Relaxed structures: Fm-3m NaCl(100) on Fm-3m K2Pt(110)

8 cells of NaCl(100) on 3 of K2Pt(110), with [001] along [1-10]; the film is strained by +1.3% and −4.5% in the plane and +1.0% along its normal. The learned potential PET-MAD placed the film on the substrate, for up to three pairs of terminations. DFT then relaxed up to 6 Å on each side of the interface, with the rest of the substrate held and the rest of the film rigid, and the same atoms of each slab alone.

The interface (56 Cl, 54 K, 56 Na and 27 Pt atoms), relaxed in r2SCAN+rVV10:
193
Lattice="5.2999 0 0 0 22.4857 0 0 0 56" pbc="T T F"
K 2.652 1.771 7.494
K 2.651 5.721 7.498
K 2.652 9.267 7.494
K 2.651 13.217 7.498
K 2.652 16.762 7.494
K 2.651 20.712 7.498
Pt 5.294 7.491 7.651
Pt 5.294 14.986 7.651
Pt 5.294 22.481 7.651
Pt 2.645 3.746 10.073
Pt 2.645 11.241 10.073
Pt 2.645 18.736 10.073
K 5.298 1.88 10.173
K 0.001 5.613 10.178
K 5.298 9.375 10.173
K 0.001 13.108 10.178
K 5.298 16.87 10.173
K 0.001 20.603 10.178
Pt 0 0 12.785
K 2.65 1.874 12.785
K 2.65 5.621 12.785
Pt 0 7.495 12.785
K 2.65 9.369 12.785
K 2.65 13.117 12.785
Pt 0 14.99 12.785
K 2.65 16.864 12.785
K 2.65 20.612 12.785
K 0 1.874 15.435
Pt 2.65 3.748 15.435
K 0 5.621 15.435
K 0 9.369 15.435
Pt 2.65 11.243 15.435
K 0 13.117 15.435
K 0 16.864 15.435
Pt 2.65 18.738 15.435
K 0 20.612 15.435
Pt 0 0 18.085
K 2.65 1.874 18.085
K 2.65 5.621 18.085
Pt 0 7.495 18.085
K 2.65 9.369 18.085
K 2.65 13.117 18.085
Pt 0 14.99 18.085
K 2.65 16.864 18.085
K 2.65 20.612 18.085
K 0 1.874 20.735
Pt 2.65 3.748 20.735
K 0 5.621 20.735
K 0 9.369 20.735
Pt 2.65 11.243 20.735
K 0 13.117 20.735
K 0 16.864 20.735
Pt 2.65 18.738 20.735
K 0 20.612 20.735
Pt 0 0 23.385
K 2.65 1.874 23.385
K 2.65 5.621 23.385
Pt 0 7.495 23.385
K 2.65 9.369 23.385
K 2.65 13.117 23.385
Pt 0 14.99 23.385
K 2.65 16.864 23.385
K 2.65 20.612 23.385
K 5.248 1.849 26.043
K 5.243 5.594 25.99
K 0.018 9.373 25.978
K 0.038 13.096 25.968
K 0.078 16.887 25.983
K 0.063 20.631 26.037
Pt 2.591 3.724 26.07
Pt 2.679 11.235 26.051
Pt 2.725 18.753 26.067
Pt 5.226 7.505 28.524
Pt 0.164 14.97 28.501
K 2.58 5.683 28.638
K 2.691 9.288 28.591
K 2.701 13.185 28.589
K 2.771 16.77 28.621
K 2.568 1.831 28.659
K 2.757 20.623 28.66
Pt 0.008 22.463 28.701
Cl 4.096 4.035 31.214
Na 4.368 6.97 31.311
Na 1.051 15.277 31.311
Cl 1.351 18.209 31.301
Na 4.31 1.118 31.428
Cl 1.426 12.41 31.529
Cl 3.974 9.809 31.59
Na 1.166 21.104 31.566
Cl 1.633 1.381 31.733
Cl 1.691 6.831 31.712
Cl 3.727 15.362 31.709
Cl 3.839 20.828 31.719
Na 1.44 4.095 31.823
Na 1.312 9.601 31.775
Na 4.087 12.593 31.795
Na 4.01 18.107 31.821
Cl 4.125 1.29 34.425
Na 4.087 4.077 34.381
Cl 4.15 6.874 34.409
Na 4.037 9.671 34.423
Na 1.395 12.538 34.408
Cl 1.29 15.333 34.408
Na 1.365 18.13 34.377
Cl 1.335 20.926 34.439
Na 1.473 1.252 34.462
Cl 1.438 4.083 34.497
Na 1.497 6.89 34.46
Cl 1.389 9.712 34.485
Cl 4.043 12.503 34.49
Na 3.943 15.325 34.459
Cl 4.013 18.133 34.497
Na 3.986 20.972 34.458
Cl 1.398 1.274 37.255
Na 4.048 1.274 37.255
Na 1.398 4.085 37.255
Cl 4.048 4.085 37.255
Cl 1.398 6.896 37.255
Na 4.048 6.896 37.255
Na 1.398 9.707 37.255
Cl 4.048 9.707 37.255
Cl 1.398 12.517 37.255
Na 4.048 12.517 37.255
Na 1.398 15.328 37.255
Cl 4.048 15.328 37.255
Cl 1.398 18.139 37.255
Na 4.048 18.139 37.255
Na 1.398 20.949 37.255
Cl 4.048 20.949 37.255
Na 1.398 1.274 40.058
Cl 4.048 1.274 40.058
Cl 1.398 4.085 40.058
Na 4.048 4.085 40.058
Na 1.398 6.896 40.058
Cl 4.048 6.896 40.058
Cl 1.398 9.707 40.058
Na 4.048 9.707 40.058
Na 1.398 12.517 40.058
Cl 4.048 12.517 40.058
Cl 1.398 15.328 40.058
Na 4.048 15.328 40.058
Na 1.398 18.139 40.058
Cl 4.048 18.139 40.058
Cl 1.398 20.949 40.058
Na 4.048 20.949 40.058
Cl 1.398 1.274 42.86
Na 4.048 1.274 42.86
Na 1.398 4.085 42.86
Cl 4.048 4.085 42.86
Cl 1.398 6.896 42.86
Na 4.048 6.896 42.86
Na 1.398 9.707 42.86
Cl 4.048 9.707 42.86
Cl 1.398 12.517 42.86
Na 4.048 12.517 42.86
Na 1.398 15.328 42.86
Cl 4.048 15.328 42.86
Cl 1.398 18.139 42.86
Na 4.048 18.139 42.86
Na 1.398 20.949 42.86
Cl 4.048 20.949 42.86
Cl 4.054 1.274 45.646
Cl 1.405 4.085 45.646
Cl 4.054 6.896 45.646
Cl 1.405 9.707 45.646
Cl 4.054 12.517 45.646
Cl 1.405 15.328 45.646
Cl 4.054 18.139 45.646
Cl 1.405 20.949 45.646
Na 1.408 1.282 45.68
Na 4.058 4.093 45.68
Na 1.408 6.903 45.68
Na 4.058 9.714 45.68
Na 1.408 12.525 45.68
Na 4.058 15.335 45.68
Na 1.408 18.146 45.68
Na 4.058 20.957 45.68
Na 4.052 1.277 48.405
Na 1.402 4.088 48.405
Na 4.052 6.899 48.405
Na 1.402 9.71 48.405
Na 4.052 12.52 48.405
Na 1.402 15.331 48.405
Na 4.052 18.142 48.405
Na 1.402 20.952 48.405
Cl 1.402 1.275 48.516
Cl 4.052 4.086 48.516
Cl 1.402 6.896 48.516
Cl 4.052 9.707 48.516
Cl 1.402 12.518 48.516
Cl 4.052 15.329 48.516
Cl 1.402 18.139 48.516
Cl 4.052 20.95 48.516

The strained slab of Fm-3m NaCl(100) alone (56 Cl and 56 Na atoms), relaxed in r2SCAN+rVV10:
112
Lattice="5.2999 0 0 0 22.4857 0 0 0 30.24" pbc="T T F"
Cl 1.421 1.258 6.669
Cl 4.071 4.071 6.666
Cl 1.42 6.883 6.672
Cl 4.07 9.694 6.664
Cl 1.42 12.505 6.669
Cl 4.071 15.316 6.664
Cl 1.42 18.126 6.671
Cl 4.07 20.936 6.665
Na 4.072 1.265 6.779
Na 1.421 4.075 6.786
Na 4.069 6.883 6.783
Na 1.418 9.69 6.781
Na 4.07 12.508 6.779
Na 1.421 15.316 6.786
Na 4.069 18.13 6.779
Na 1.421 20.935 6.781
Na 1.419 1.262 9.492
Cl 4.068 1.26 9.53
Cl 1.418 4.071 9.53
Na 4.067 4.073 9.488
Na 1.417 6.883 9.495
Cl 4.069 6.882 9.53
Cl 1.419 9.692 9.531
Na 4.069 9.698 9.485
Na 1.418 12.504 9.49
Cl 4.069 12.504 9.528
Cl 1.419 15.315 9.531
Na 4.068 15.316 9.485
Na 1.42 18.126 9.495
Cl 4.069 18.125 9.53
Cl 1.419 20.934 9.532
Na 4.07 20.94 9.485
Cl 1.416 1.259 12.315
Na 4.066 1.259 12.315
Na 1.416 4.07 12.315
Cl 4.066 4.07 12.315
Cl 1.416 6.881 12.315
Na 4.066 6.881 12.315
Na 1.416 9.692 12.315
Cl 4.066 9.692 12.315
Cl 1.416 12.502 12.315
Na 4.066 12.502 12.315
Na 1.416 15.313 12.315
Cl 4.066 15.313 12.315
Cl 1.416 18.124 12.315
Na 4.066 18.124 12.315
Na 1.416 20.934 12.315
Cl 4.066 20.934 12.315
Na 1.416 1.259 15.118
Cl 4.066 1.259 15.118
Cl 1.416 4.07 15.118
Na 4.066 4.07 15.118
Na 1.416 6.881 15.118
Cl 4.066 6.881 15.118
Cl 1.416 9.692 15.118
Na 4.066 9.692 15.118
Na 1.416 12.502 15.118
Cl 4.066 12.502 15.118
Cl 1.416 15.313 15.118
Na 4.066 15.313 15.118
Na 1.416 18.124 15.118
Cl 4.066 18.124 15.118
Cl 1.416 20.934 15.118
Na 4.066 20.934 15.118
Cl 1.416 1.259 17.92
Na 4.066 1.259 17.92
Na 1.416 4.07 17.92
Cl 4.066 4.07 17.92
Cl 1.416 6.881 17.92
Na 4.066 6.881 17.92
Na 1.416 9.692 17.92
Cl 4.066 9.692 17.92
Cl 1.416 12.502 17.92
Na 4.066 12.502 17.92
Na 1.416 15.313 17.92
Cl 4.066 15.313 17.92
Cl 1.416 18.124 17.92
Na 4.066 18.124 17.92
Na 1.416 20.934 17.92
Cl 4.066 20.934 17.92
Na 1.426 1.267 20.74
Cl 4.073 1.259 20.706
Cl 1.423 4.07 20.706
Na 4.076 4.077 20.74
Na 1.426 6.888 20.74
Cl 4.073 6.881 20.706
Cl 1.423 9.691 20.706
Na 4.076 9.699 20.74
Na 1.426 12.51 20.74
Cl 4.073 12.502 20.706
Cl 1.423 15.313 20.706
Na 4.076 15.32 20.74
Na 1.426 18.131 20.74
Cl 4.073 18.124 20.706
Cl 1.423 20.934 20.706
Na 4.076 20.942 20.74
Na 4.07 1.262 23.465
Na 1.42 4.073 23.465
Na 4.07 6.884 23.465
Na 1.42 9.694 23.465
Na 4.07 12.505 23.465
Na 1.42 15.316 23.465
Na 4.07 18.127 23.465
Na 1.42 20.937 23.465
Cl 1.421 1.26 23.576
Cl 4.071 4.071 23.576
Cl 1.421 6.881 23.576
Cl 4.071 9.692 23.576
Cl 1.421 12.503 23.576
Cl 4.071 15.313 23.576
Cl 1.421 18.124 23.576
Cl 4.071 20.935 23.576
